Relaxed structures from a DFT study of the C54 TiSi2(001) / CsCl-type RhAl(110) junction

They can include metastable forms and reference structures, such as a clean host or a free molecule. Learned potentials proposed many of the starting structures, and made any amorphous part.

One of the parted halves (50 Si and 25 Ti atoms), relaxed in r2SCAN with the first 30 atoms held:
75
Lattice="8.3447 0 0 -4.1416 11.9039 0 0 0 33" pbc="T T F"
Si 0.68 1.218 6.504
Si 3.498 1.162 6.504
Ti 6.262 1.19 6.5
Si -0.668 3.543 6.504
Ti 2.095 3.571 6.5
Si 4.859 3.599 6.504
Si 3.51 5.924 6.504
Ti -2.071 5.952 6.5
Si 0.693 5.98 6.504
Si -0.656 8.305 6.504
Ti 2.108 8.333 6.5
Si 4.871 8.361 6.504
Ti -2.059 10.713 6.5
Si 0.705 10.742 6.504
Si 3.523 10.685 6.504
Ti 0 0 8.635
Si 2.764 0.028 8.631
Si 1.415 2.353 8.631
Ti 4.178 2.381 8.635
Si 6.942 2.409 8.631
Si 5.593 4.733 8.631
Ti 0.012 4.762 8.635
Si 2.776 4.79 8.631
Si 1.427 7.114 8.631
Ti 4.191 7.142 8.635
Si -1.39 7.17 8.631
Si -2.739 9.495 8.631
Ti 0.025 9.523 8.635
Si 2.788 9.551 8.631
Si 1.44 11.876 8.631
Ti 4.172 0 10.753
Si 6.921 0.028 10.771
Ti 0.006 2.38 10.753
Si 2.754 2.408 10.771
Si 5.602 2.352 10.772
Si 1.436 4.734 10.772
Si -1.412 4.789 10.772
Ti 4.185 4.761 10.753
Ti 0.018 7.142 10.753
Si 5.615 7.115 10.772
Si 2.767 7.17 10.772
Si 1.448 9.495 10.771
Ti 4.197 9.522 10.753
Si -1.399 9.55 10.771
Si -2.718 11.876 10.771
Si 4.861 1.209 12.87
Si 7.663 1.169 12.87
Si 0.695 3.59 12.87
Si 3.496 3.55 12.87
Si -0.67 5.931 12.87
Si 4.874 5.971 12.87
Si 3.509 8.312 12.87
Si 0.707 8.352 12.87
Si -3.458 10.733 12.87
Si -0.658 10.693 12.87
Ti 2.09 1.189 12.963
Ti 6.268 3.569 12.964
Ti 2.102 5.951 12.964
Ti -2.064 8.332 12.963
Ti 2.115 10.713 12.962
Si 0.525 1.206 15.015
Si 3.656 1.165 15.015
Ti 6.263 1.186 14.971
Si -0.511 3.545 15.015
Ti 2.096 3.568 14.973
Si 4.702 3.587 15.016
Ti -2.07 5.95 14.974
Si 3.669 5.931 15.015
Si 0.536 5.969 15.016
Si -0.498 8.31 15.015
Ti 2.108 8.331 14.972
Si 4.715 8.351 15.016
Ti -2.058 10.71 14.973
Si 0.548 10.728 15.015
Si 3.681 10.689 15.014

One of the parted halves (40 Al and 40 Rh atoms), relaxed in r2SCAN with the first 32 atoms held:
80
Lattice="8.3447 0 0 -4.1416 11.9039 0 0 0 33" pbc="T T F"
Al 0.003 1.476 23.638
Al 4.176 1.476 23.638
Rh 2.093 2.964 23.638
Rh 6.266 2.964 23.638
Al 0.011 4.452 23.638
Al 4.184 4.452 23.638
Rh 2.101 5.94 23.638
Rh 6.274 5.94 23.638
Al 0.019 7.428 23.638
Al 4.191 7.428 23.638
Rh -2.064 8.916 23.638
Rh 2.109 8.916 23.638
Al 0.027 10.404 23.638
Al 4.199 10.404 23.638
Rh -2.056 11.892 23.638
Rh 2.117 11.892 23.638
Al 2.09 1.476 25.752
Al 6.262 1.476 25.752
Rh 0.007 2.964 25.752
Rh 4.18 2.964 25.752
Al 2.097 4.452 25.752
Al 6.27 4.452 25.752
Rh 0.015 5.94 25.752
Rh 4.187 5.94 25.752
Al -2.067 7.428 25.752
Al 2.105 7.428 25.752
Rh 0.023 8.916 25.752
Rh 4.195 8.916 25.752
Al -2.06 10.404 25.752
Al 2.113 10.404 25.752
Rh 0.03 11.892 25.752
Rh 4.203 11.892 25.752
Al 2.09 1.476 17.223
Al 6.263 1.476 17.222
Al 2.098 4.451 17.222
Al 6.27 4.451 17.223
Al -2.067 7.427 17.223
Al 2.105 7.427 17.223
Al -2.059 10.404 17.223
Al 2.113 10.404 17.223
Rh 0.008 2.964 17.397
Rh 4.18 2.963 17.397
Rh 0.015 5.939 17.398
Rh 4.188 5.94 17.398
Rh 0.023 8.915 17.398
Rh 4.196 8.916 17.398
Rh 0.031 11.892 17.398
Rh 4.203 11.891 17.398
Al 0.004 1.476 19.391
Al 4.176 1.476 19.392
Al 0.012 4.451 19.392
Al 4.184 4.451 19.392
Al 0.019 7.428 19.392
Al 4.192 7.427 19.392
Al 0.027 10.404 19.392
Al 4.199 10.404 19.392
Rh 2.094 2.964 19.459
Rh 6.266 2.963 19.459
Rh 2.101 5.939 19.459
Rh 6.274 5.939 19.459
Rh -2.063 8.916 19.459
Rh 2.109 8.916 19.459
Rh -2.055 11.892 19.459
Rh 2.117 11.892 19.459
Al 2.09 1.476 21.528
Al 6.262 1.476 21.528
Rh 0.007 2.964 21.538
Rh 4.18 2.964 21.538
Al 2.098 4.452 21.528
Al 6.27 4.452 21.528
Rh 0.015 5.939 21.538
Rh 4.188 5.94 21.538
Al -2.067 7.427 21.528
Al 2.105 7.427 21.528
Rh 0.023 8.916 21.538
Rh 4.195 8.916 21.538
Al -2.059 10.404 21.528
Al 2.113 10.404 21.528
Rh 0.031 11.892 21.538
Rh 4.203 11.892 21.538
